Relaxed crystal structures

Hf5Si4C (P41212), no spin, relaxed in r2SCAN:
{"group": "P4_12_12", "cell": {"a": 7.022, "c": 13.856}, "sites": [["Hf", "4a", 0.1851, 0.1851, 0], ["Hf", "8b", -0.0129, 0.8771, 0.1378], ["Hf", "8b", 0.006, 0.6431, 0.7007], ["Si", "8b", 0.0594, 0.3132, 0.8184], ["Si", "8b", 0.1568, 0.8073, 0.9518], ["C", "4a", 0.5935, 0.5935, 0]]}

Hf20Si16C (C2), no spin, relaxed in r2SCAN:
{"group": "C2", "cell": {"a": 10.092, "b": 9.823, "c": 12.962, "beta": 91.42}, "sites": [["Hf", "2a", 0, 0, 0], ["Hf", "2b", 0, 0.6548, 0.5], ["Hf", "4c", 0.068, 0.2619, 0.1226], ["Hf", "4c", 0.0677, 0.4012, 0.3779], ["Hf", "4c", 0.069, 0.9027, 0.3798], ["Hf", "4c", 0.0702, 0.7393, 0.1157], ["Hf", "4c", 0.174, 0.1547, 0.5348], ["Hf", "4c", 0.1832, 0.3257, 0.7488], ["Hf", "4c", 0.1837, 0.0009, 0.7809], ["Hf", "4c", 0.1857, 0.6561, 0.7162], ["Hf", "4c", 0.1972, 0.502, 0.9507], ["Si", "4c", 0.0105, 0.5027, 0.1916], ["Si", "4c", 0.0217, 0.1541, 0.3208], ["Si", "4c", 0.1091, 0.9988, 0.1912], ["Si", "4c", 0.1208, 0.6541, 0.315], ["Si", "4c", 0.1778, 0.1989, 0.9359], ["Si", "4c", 0.1784, 0.4558, 0.5631], ["Si", "4c", 0.1782, 0.8587, 0.5736], ["Si", "4c", 0.18, 0.8005, 0.9244], ["C", "2a", 0, 0.5119, 0]]}

Hf5Si4 (P41212), relaxed in OFR2:
{"group": "P4_12_12", "cell": {"a": 7.016, "c": 12.775}, "sites": [["Hf", "4a", 0.174, 0.174, 0], ["Hf", "8b", 0.001, 0.853, 0.1234], ["Hf", "8b", 0.0016, 0.6533, 0.717], ["Si", "8b", 0.0475, 0.3025, 0.8137], ["Si", "8b", 0.1453, 0.7949, 0.9264]]}
